Relaxed surfaces of Co4AsGe3 (Pmn21)

Miller indices refer to the conventional cell with roughly a = 6.5 Å, b = 6.0 Å, c = 5.3 Å. A slab's termination, or an adsorbate's site, needn't be the most stable one. Unless it was free, the lattice is the bulk crystal's, which may come from another functional.

A (210) slab (6 As, 24 Co and 18 Ge atoms), relaxed in r2SCAN:
48
Lattice="5.3158 0 0 0 13.6611 0 0 0 21.6487" pbc="T T F"
As 4.326 1.245 7.034
Ge 3.632 4.709 7.137
Ge 3.666 11.551 7.068
Ge 4.33 8.159 7.192
Co 2.685 9.597 7.942
Co 2.708 2.649 7.957
Co 5.285 6.129 7.966
Co 5.297 12.947 7.989
Co 5.268 3.23 8.076
Co 2.745 6.674 8.164
Co 5.277 10.144 8.153
Co 2.737 13.536 8.174
Ge 1.617 4.687 8.742
Ge 1.037 1.304 8.833
Ge 1.081 8.141 8.751
As 1.631 11.58 8.796
Ge 3.738 3.266 9.928
As 4.275 6.661 9.948
Ge 3.733 10.102 9.948
Ge 4.273 13.561 9.993
Co 0.02 4.731 10.739
Co 2.66 8.114 10.677
Co 0.023 11.572 10.719
Co 2.646 1.351 10.773
Co 2.678 5.226 10.909
Co 5.304 8.605 10.876
Co 2.681 12.047 10.93
Co 0.002 1.843 10.971
As 1.617 3.296 11.7
Ge 1.08 6.691 11.72
Ge 1.615 10.057 11.655
Ge 1.075 13.516 11.7
Ge 3.694 8.653 12.816
Ge 3.739 1.816 12.898
Ge 4.275 5.27 12.907
As 4.289 12.038 12.852
Co 0.087 3.284 13.485
Co 0.079 10.082 13.474
Co 2.62 13.474 13.497
Co 2.61 6.727 13.573
Co 0.027 0.359 13.707
Co 2.627 3.828 13.682
Co 0.05 7.308 13.692
Co 2.639 10.671 13.659
Ge 1.672 1.799 14.456
Ge 0.974 5.248 14.511
As 1.669 8.712 14.615
Ge 1.008 12.067 14.581

A (210) slab with H added as an adsorbate (12 As, 48 Co, 36 Ge and 1 H atoms, net moment 0.4 μB), relaxed in r2SCAN with the first 48 atoms held:
97
Lattice="10.6315 0 0 0 13.6611 0 0 0 21.6487" pbc="T T F"
As 4.326 1.245 5.784
As 9.642 1.245 5.784
Ge 3.666 11.551 5.818
Ge 8.982 11.551 5.818
Ge 3.632 4.709 5.887
Ge 8.947 4.709 5.887
Ge 4.33 8.159 5.942
Ge 9.646 8.159 5.942
Co 2.708 2.649 6.707
Co 8.024 2.649 6.707
Co 5.285 6.129 6.716
Co 10.6 6.129 6.716
Co 2.685 9.597 6.692
Co 8.001 9.597 6.692
Co 5.297 12.947 6.739
Co 10.613 12.947 6.739
Co 5.268 3.23 6.826
Co 10.584 3.23 6.826
Co 2.745 6.674 6.914
Co 8.061 6.674 6.914
Co 5.277 10.144 6.903
Co 10.593 10.144 6.903
Co 2.737 13.536 6.924
Co 8.053 13.536 6.924
Ge 1.617 4.687 7.492
Ge 6.933 4.687 7.492
Ge 1.081 8.141 7.501
Ge 6.397 8.141 7.501
As 1.631 11.58 7.546
As 6.947 11.58 7.546
Ge 1.037 1.304 7.583
Ge 6.352 1.304 7.583
Ge 3.738 3.266 8.678
Ge 9.053 3.266 8.678
As 4.275 6.661 8.698
As 9.59 6.661 8.698
Ge 3.733 10.102 8.698
Ge 9.049 10.102 8.698
Ge 4.273 13.561 8.743
Ge 9.588 13.561 8.743
Co 2.66 8.114 9.427
Co 7.975 8.114 9.427
Co 2.646 1.351 9.523
Co 7.962 1.351 9.523
Co 0.02 4.731 9.489
Co 5.336 4.731 9.489
Co 0.023 11.572 9.469
Co 5.339 11.572 9.469
Co 5.302 8.609 9.632
Co 10.621 8.599 9.63
Co -0.001 1.839 9.724
Co 5.318 1.842 9.725
Co 2.678 5.223 9.656
Co 7.988 5.23 9.665
Co 2.682 12.046 9.68
Co 7.996 12.051 9.676
Ge 1.603 10.065 10.403
Ge 6.937 10.064 10.405
As 1.612 3.291 10.45
As 6.94 3.296 10.452
Ge 1.096 6.682 10.484
Ge 6.379 6.693 10.48
Ge 1.074 13.517 10.451
Ge 6.393 13.52 10.454
Ge 3.692 8.684 11.534
Ge 4.272 5.235 11.598
Ge 9.002 8.649 11.574
As 4.298 12.044 11.607
As 9.597 12.033 11.605
Ge 3.731 1.798 11.651
Ge 9.043 1.824 11.656
Ge 9.593 5.275 11.687
Co 0.091 3.286 12.25
Co 5.387 3.272 12.227
Co 0.067 10.08 12.228
Co 5.388 10.078 12.235
Co 7.896 6.725 12.299
Co 2.622 13.468 12.259
Co 7.948 13.473 12.254
Co 2.641 3.809 12.432
Co 7.934 3.828 12.434
Co 2.671 6.749 12.366
Co 0.071 7.321 12.43
Co 2.637 10.672 12.401
Co 7.94 10.66 12.421
Co 0.021 0.362 12.452
Co 5.358 0.366 12.461
Co 5.309 7.27 12.507
Ge 1.651 1.8 13.225
Ge 6.99 1.814 13.249
Ge 1.039 5.286 13.242
Ge 6.288 5.243 13.26
Ge 1.003 12.069 13.338
H 3.932 7.045 13.386
As 1.652 8.74 13.379
As 6.969 8.688 13.369
Ge 6.314 12.073 13.353

A (210) slab with H added as an adsorbate (12 As, 48 Co, 36 Ge and 1 H atoms), relaxed in r2SCAN with the first 48 atoms held:
97
Lattice="10.6315 0 0 0 13.6611 0 0 0 21.6487" pbc="T T F"
As 4.326 1.245 5.784
As 9.642 1.245 5.784
Ge 3.666 11.551 5.818
Ge 8.982 11.551 5.818
Ge 3.632 4.709 5.887
Ge 8.947 4.709 5.887
Ge 4.33 8.159 5.942
Ge 9.646 8.159 5.942
Co 2.708 2.649 6.707
Co 8.024 2.649 6.707
Co 5.285 6.129 6.716
Co 10.6 6.129 6.716
Co 2.685 9.597 6.692
Co 8.001 9.597 6.692
Co 5.297 12.947 6.739
Co 10.613 12.947 6.739
Co 5.268 3.23 6.826
Co 10.584 3.23 6.826
Co 2.745 6.674 6.914
Co 8.061 6.674 6.914
Co 5.277 10.144 6.903
Co 10.593 10.144 6.903
Co 2.737 13.536 6.924
Co 8.053 13.536 6.924
Ge 1.617 4.687 7.492
Ge 6.933 4.687 7.492
Ge 1.081 8.141 7.501
Ge 6.397 8.141 7.501
As 1.631 11.58 7.546
As 6.947 11.58 7.546
Ge 1.037 1.304 7.583
Ge 6.352 1.304 7.583
Ge 3.738 3.266 8.678
Ge 9.053 3.266 8.678
As 4.275 6.661 8.698
As 9.59 6.661 8.698
Ge 3.733 10.102 8.698
Ge 9.049 10.102 8.698
Ge 4.273 13.561 8.743
Ge 9.588 13.561 8.743
Co 2.66 8.114 9.427
Co 7.975 8.114 9.427
Co 2.646 1.351 9.523
Co 7.962 1.351 9.523
Co 0.02 4.731 9.489
Co 5.336 4.731 9.489
Co 0.023 11.572 9.469
Co 5.339 11.572 9.469
Co 5.303 8.607 9.631
Co 10.619 8.608 9.625
Co -0.001 1.844 9.72
Co 5.318 1.84 9.727
Co 2.677 5.226 9.659
Co 7.995 5.224 9.658
Co 2.68 12.045 9.68
Co 8 12.045 9.685
Ge 1.615 10.059 10.404
Ge 6.942 10.056 10.387
Ge 1.074 13.517 10.445
Ge 6.396 13.512 10.426
As 1.618 3.298 10.456
As 6.933 3.299 10.451
Ge 1.074 6.687 10.471
Ge 6.398 6.689 10.471
Ge 3.711 1.843 11.645
Ge 3.683 8.636 11.569
Ge 9.012 8.649 11.565
As 4.302 12.035 11.631
As 9.604 12.05 11.604
Ge 9.052 1.81 11.65
Ge 4.274 5.263 11.657
Ge 9.61 5.263 11.665
Co 0.084 3.27 12.237
Co 5.405 3.277 12.228
Co 0.076 10.087 12.227
Co 5.391 10.058 12.233
Co 2.628 13.481 12.217
Co 7.913 13.479 12.239
Co 2.601 6.708 12.315
Co 7.934 6.715 12.328
Co 5.32 0.399 12.413
Co 2.612 3.839 12.445
Co 7.944 3.83 12.427
Co 0.05 7.305 12.443
Co 5.37 7.3 12.441
Co 2.637 10.666 12.411
Co 7.964 10.659 12.406
Co 0.043 0.374 12.453
Ge 6.997 1.803 13.217
Ge 1.685 1.796 13.261
Ge 6.284 5.236 13.261
Ge 0.967 5.251 13.309
Ge 1.013 12.082 13.335
Ge 6.374 12.07 13.339
As 1.671 8.702 13.362
As 6.997 8.697 13.363
H 5.788 12.086 14.767

A (210) slab with S added as an adsorbate (12 As, 48 Co, 36 Ge and 1 S atoms, net moment 0.5 μB), relaxed in r2SCAN with the first 48 atoms held:
97
Lattice="10.6315 0 0 0 13.6611 0 0 0 21.6487" pbc="T T F"
As 4.326 1.245 5.784
As 9.642 1.245 5.784
Ge 3.666 11.551 5.818
Ge 8.982 11.551 5.818
Ge 3.632 4.709 5.887
Ge 8.947 4.709 5.887
Ge 4.33 8.159 5.942
Ge 9.646 8.159 5.942
Co 2.708 2.649 6.707
Co 8.024 2.649 6.707
Co 5.285 6.129 6.716
Co 10.6 6.129 6.716
Co 2.685 9.597 6.692
Co 8.001 9.597 6.692
Co 5.297 12.947 6.739
Co 10.613 12.947 6.739
Co 5.268 3.23 6.826
Co 10.584 3.23 6.826
Co 2.745 6.674 6.914
Co 8.061 6.674 6.914
Co 5.277 10.144 6.903
Co 10.593 10.144 6.903
Co 2.737 13.536 6.924
Co 8.053 13.536 6.924
Ge 1.617 4.687 7.492
Ge 6.933 4.687 7.492
Ge 1.081 8.141 7.501
Ge 6.397 8.141 7.501
As 1.631 11.58 7.546
As 6.947 11.58 7.546
Ge 1.037 1.304 7.583
Ge 6.352 1.304 7.583
Ge 3.738 3.266 8.678
Ge 9.053 3.266 8.678
As 4.275 6.661 8.698
As 9.59 6.661 8.698
Ge 3.733 10.102 8.698
Ge 9.049 10.102 8.698
Ge 4.273 13.561 8.743
Ge 9.588 13.561 8.743
Co 2.66 8.114 9.427
Co 7.975 8.114 9.427
Co 2.646 1.351 9.523
Co 7.962 1.351 9.523
Co 0.02 4.731 9.489
Co 5.336 4.731 9.489
Co 0.023 11.572 9.469
Co 5.339 11.572 9.469
Co 7.983 5.237 9.638
Co 5.305 8.597 9.639
Co 10.612 8.596 9.649
Co 0 1.845 9.724
Co 5.314 1.847 9.732
Co 2.671 5.233 9.682
Co 2.68 12.047 9.674
Co 7.994 12.044 9.684
Ge 1.62 10.055 10.399
Ge 6.923 10.056 10.401
Ge 6.384 13.519 10.448
As 1.624 3.295 10.458
As 6.933 3.3 10.466
Ge 1.074 6.7 10.502
Ge 6.435 6.704 10.519
Ge 1.078 13.519 10.451
Ge 9.571 5.253 11.53
Ge 9.038 1.795 11.646
Ge 3.69 8.603 11.589
Ge 8.944 8.639 11.553
As 4.278 12.033 11.603
As 9.6 12.033 11.606
Ge 3.714 1.842 11.675
Ge 4.249 5.265 11.667
Co 0.044 3.281 12.201
Co 0.057 10.068 12.208
Co 5.378 10.062 12.237
Co 5.412 3.291 12.271
Co 2.619 13.481 12.254
Co 7.928 13.466 12.257
Co 2.574 6.699 12.381
Co 2.633 10.652 12.407
Co 7.937 10.666 12.403
Co 0.03 0.358 12.454
Co 5.327 0.365 12.451
Co 2.572 3.84 12.478
Co 7.966 3.812 12.506
Co 5.428 7.302 12.484
Co 10.617 7.374 12.451
Co 8.085 6.661 12.698
Ge 6.965 1.789 13.23
Ge 1.639 1.817 13.252
Ge 0.842 5.242 13.32
Ge 6.273 5.265 13.289
Ge 1.005 12.054 13.324
Ge 6.31 12.068 13.334
As 1.657 8.7 13.378
As 6.948 8.763 13.437
S 9.688 6.491 14.265

A (210) slab (12 As, 48 Co and 36 Ge atoms, net moment 0.2 μB), relaxed in r2SCAN with the first 48 atoms held:
96
Lattice="10.6315 0 0 0 13.6611 0 0 0 21.6487" pbc="T T F"
As 4.326 1.245 5.784
As 9.642 1.245 5.784
Ge 3.666 11.551 5.818
Ge 8.982 11.551 5.818
Ge 3.632 4.709 5.887
Ge 8.947 4.709 5.887
Ge 4.33 8.159 5.942
Ge 9.646 8.159 5.942
Co 2.708 2.649 6.707
Co 8.024 2.649 6.707
Co 5.285 6.129 6.716
Co 10.6 6.129 6.716
Co 2.685 9.597 6.692
Co 8.001 9.597 6.692
Co 5.297 12.947 6.739
Co 10.613 12.947 6.739
Co 5.268 3.23 6.826
Co 10.584 3.23 6.826
Co 2.745 6.674 6.914
Co 8.061 6.674 6.914
Co 5.277 10.144 6.903
Co 10.593 10.144 6.903
Co 2.737 13.536 6.924
Co 8.053 13.536 6.924
Ge 1.617 4.687 7.492
Ge 6.933 4.687 7.492
Ge 1.081 8.141 7.501
Ge 6.397 8.141 7.501
As 1.631 11.58 7.546
As 6.947 11.58 7.546
Ge 1.037 1.304 7.583
Ge 6.352 1.304 7.583
Ge 3.738 3.266 8.678
Ge 9.053 3.266 8.678
As 4.275 6.661 8.698
As 9.59 6.661 8.698
Ge 3.733 10.102 8.698
Ge 9.049 10.102 8.698
Ge 4.273 13.561 8.743
Ge 9.588 13.561 8.743
Co 2.66 8.114 9.427
Co 7.975 8.114 9.427
Co 2.646 1.351 9.523
Co 7.962 1.351 9.523
Co 0.02 4.731 9.489
Co 5.336 4.731 9.489
Co 0.023 11.572 9.469
Co 5.339 11.572 9.469
Co 5.305 8.605 9.627
Co 10.62 8.609 9.626
Co 0.003 1.846 9.72
Co 5.316 1.842 9.722
Co 2.678 5.227 9.656
Co 7.994 5.224 9.659
Co 2.679 12.05 9.68
Co 7.997 12.047 9.68
As 6.931 3.294 10.446
Ge 1.617 10.059 10.404
Ge 6.931 10.058 10.405
Ge 6.389 13.515 10.449
As 1.624 3.298 10.454
Ge 1.074 6.687 10.468
Ge 6.398 6.691 10.469
Ge 1.073 13.52 10.453
Ge 9.056 1.808 11.644
Ge 3.694 8.653 11.564
Ge 9.008 8.655 11.567
As 4.287 12.035 11.602
As 9.611 12.044 11.605
Ge 3.726 1.822 11.653
Ge 4.269 5.267 11.652
Ge 9.606 5.272 11.663
Co 0.083 3.277 12.228
Co 5.404 3.282 12.232
Co 0.079 10.08 12.228
Co 5.395 10.082 12.222
Co 2.627 13.476 12.233
Co 2.604 6.718 12.302
Co 7.93 6.729 12.327
Co 7.933 13.471 12.252
Co 2.617 3.835 12.443
Co 7.949 3.827 12.423
Co 0.05 7.309 12.441
Co 5.366 7.309 12.439
Co 2.636 10.668 12.414
Co 7.958 10.676 12.407
Co 0.041 0.372 12.464
Co 5.337 0.36 12.454
Ge 6.98 1.802 13.19
Ge 6.293 5.244 13.237
Ge 1.688 1.803 13.258
Ge 0.973 5.256 13.298
Ge 1.004 12.073 13.336
Ge 6.323 12.065 13.329
As 1.679 8.698 13.359
As 6.983 8.716 13.362

A (210) slab (8 As, 32 Co and 24 Ge atoms), relaxed in r2SCAN:
64
Lattice="5.3158 0 0 0 13.6611 0 0 0 24.5182" pbc="T T F"
As 4.327 1.189 7.038
Ge 3.655 4.638 7.099
Ge 4.331 8.087 7.142
Ge 3.674 11.457 7.059
Co 2.715 2.59 7.96
Co 5.274 6.059 8
Co 2.695 9.511 7.982
Co 5.292 12.877 7.99
Co 5.263 3.181 8.13
Co 2.737 6.625 8.204
Co 5.277 10.081 8.216
Co 2.737 13.47 8.188
Ge 1.639 4.627 8.723
Ge 1.056 8.075 8.749
Ge 1.036 1.243 8.811
As 1.636 11.511 8.785
Ge 3.72 3.216 9.927
As 4.276 6.6 9.958
Ge 3.724 10.035 9.971
Ge 4.281 13.504 9.979
Co 2.635 1.275 10.747
Co 0.029 4.658 10.736
Co 2.65 8.044 10.71
Co 0.026 11.504 10.725
Co 2.672 5.165 10.945
Co 0.002 8.554 10.92
Co 0.003 1.789 10.981
Co 2.677 12.002 10.957
As 1.624 3.236 11.748
Ge 1.624 10.02 11.716
Ge 1.06 13.47 11.728
Ge 1.069 6.628 11.767
Ge 3.718 1.755 12.79
Ge 4.282 5.204 12.802
Ge 3.727 8.596 12.751
As 4.282 11.988 12.77
Co 2.661 13.435 13.537
Co 0.019 3.222 13.561
Co 2.66 6.67 13.598
Co 0.014 10.059 13.573
Co 5.293 0.288 13.771
Co 2.684 3.72 13.793
Co 5.308 7.18 13.808
Co 2.687 10.566 13.782
Ge 1.623 1.72 14.54
Ge 1.066 5.189 14.547
As 1.618 8.624 14.56
Ge 1.062 12.008 14.591
Ge 3.694 0.32 15.707
As 4.294 3.713 15.733
Ge 3.714 7.15 15.769
Ge 4.297 10.597 15.795
Co 0.079 1.754 16.331
Co 2.618 5.143 16.302
Co 0.079 8.599 16.314
Co 2.605 12.043 16.388
Co 2.634 2.347 16.529
Co 0.037 5.713 16.536
Co 2.616 9.165 16.518
Co 0.057 12.634 16.558
Ge 1.673 7.137 17.376
Ge 0.997 10.586 17.419
As 1.669 0.375 17.481
Ge 1.016 3.768 17.459

A (010) slab (4 As, 16 Co and 12 Ge atoms, net moment 1.4 μB), relaxed in r2SCAN with the first 12 atoms held:
32
Lattice="5.3158 0 0 0 6.5355 0 0 0 25.1438" pbc="T T F"
Co 2.658 0 10.726
Co 2.657 3.268 10.779
Co 5.315 0 11.343
Co 0 3.268 11.396
Ge 3.706 1.62 12.136
Ge 3.706 4.916 12.136
Ge 1.671 0 13.008
As 1.598 3.268 13.036
Co 0.02 1.581 13.776
Co 0.02 4.954 13.776
Co 2.678 1.687 14.344
Co 2.678 4.849 14.344
As 1.083 3.268 7.053
Ge 1.778 0 7.179
Co 0.092 1.388 7.928
Co 0.092 5.147 7.928
Co 2.642 1.947 8.271
Co 2.642 4.589 8.271
As 3.882 0 8.821
Ge 4.407 3.268 9.053
Ge 1.065 1.631 10.005
Ge 1.065 4.904 10.005
As 4.233 0 15.068
Ge 4.32 3.268 15.108
Ge 1.077 1.652 16.025
Ge 1.077 4.883 16.025
Co 2.655 0 16.719
Co 2.663 3.268 16.793
Co 5.256 0 17.238
Co 5.267 3.268 17.31
Ge 3.763 1.613 18.043
Ge 3.763 4.922 18.043

A (011) slab (6 As, 24 Co and 18 Ge atoms, net moment 1 μB), relaxed in r2SCAN with the first 20 atoms held:
48
Lattice="6.5355 0 0 0 8.0147 0 0 0 25.0107" pbc="T T F"
Ge 0 4.14 10.044
As 3.268 4.071 10.008
Ge 1.62 6.143 10.988
Ge 4.916 6.143 10.988
Ge 1.648 1.5 11.552
Ge 4.888 1.5 11.552
Co 1.687 3.808 11.683
Co 4.849 3.808 11.683
Co 0 7.803 11.666
Co 3.268 7.764 11.703
Co 0 2.014 13.247
Co 3.268 1.973 13.281
Co 1.581 5.996 13.296
Co 4.954 5.996 13.296
As 0 4.301 13.356
Ge 3.268 4.329 13.429
As 3.268 7.597 13.986
Ge 0 7.666 14.022
Ge 1.62 1.654 14.967
Ge 4.916 1.654 14.967
Ge 1.656 2.328 6.989
Ge 4.879 2.328 6.989
Ge 1.65 5.837 7.517
Ge 4.886 5.837 7.517
Co 0 4.066 7.692
Co 3.268 4.063 7.727
Co 1.633 0.131 7.902
Co 4.903 0.131 7.902
Co 0 6.457 9.233
Co 1.611 2.467 9.337
Co 4.925 2.467 9.337
Co 3.268 6.411 9.263
As 0 0.775 9.406
Ge 3.268 0.761 9.449
Ge 1.67 5.02 15.524
Ge 4.865 5.02 15.524
Co 0 3.335 15.584
Co 3.268 3.269 15.663
Co 1.622 7.347 15.705
Co 4.913 7.347 15.705
Co 0 5.642 17.08
Ge 3.268 0.11 17.277
Co 1.43 1.656 17.25
Co 5.105 1.656 17.25
Co 3.268 5.516 17.265
As 0 7.866 17.487
Ge 0 3.449 17.949
As 3.268 3.09 17.967

A (101) slab (6 As, 24 Co and 18 Ge atoms), relaxed in r2SCAN with the first 20 atoms held:
48
Lattice="5.9982 0 0 0 8.4244 0 0 0 25.7962" pbc="T T F"
As 4.023 0.668 10.538
As 1.975 4.881 10.538
Ge 1.075 2.272 11.134
Ge 4.923 6.484 11.134
Co 0.282 0.001 11.359
Co 5.716 4.213 11.359
Co 2.715 1.214 12.374
Co 3.283 5.426 12.374
Ge 4.051 3.157 12.657
Ge 1.947 7.37 12.657
Ge 4.923 0.617 13.213
Ge 1.075 4.829 13.213
Co 0.335 2.535 13.423
Co 5.663 6.747 13.423
Co 2.715 3.831 14.502
Co 3.283 8.043 14.502
As 1.975 1.526 14.662
As 4.023 5.739 14.662
Ge 4.923 3.13 15.258
Ge 1.075 7.342 15.258
Ge 4.976 1.817 7.035
Ge 1.023 6.026 7.034
Co 0.352 3.737 7.37
Co 5.647 7.949 7.369
Ge 2.047 2.431 8.24
Ge 3.955 6.644 8.245
Co 3.434 0.593 8.345
Co 2.567 4.805 8.345
Ge 4.822 4.134 9.033
Ge 1.179 8.347 9.031
Co 5.662 1.79 9.338
Co 0.337 6.003 9.337
Co 3.289 2.941 10.329
Co 2.709 7.152 10.33
Co 5.739 0.858 15.464
Co 0.259 5.07 15.464
Co 3.261 2.049 16.525
Co 2.737 6.261 16.525
Ge 1.755 3.915 16.8
Ge 4.242 8.127 16.8
Ge 0.924 1.368 17.539
Co 5.524 3.201 17.471
Ge 5.073 5.581 17.539
Co 0.473 7.413 17.471
Co 2.683 0.125 18.412
Co 3.315 4.337 18.411
As 3.957 2.133 18.822
As 2.04 6.345 18.821
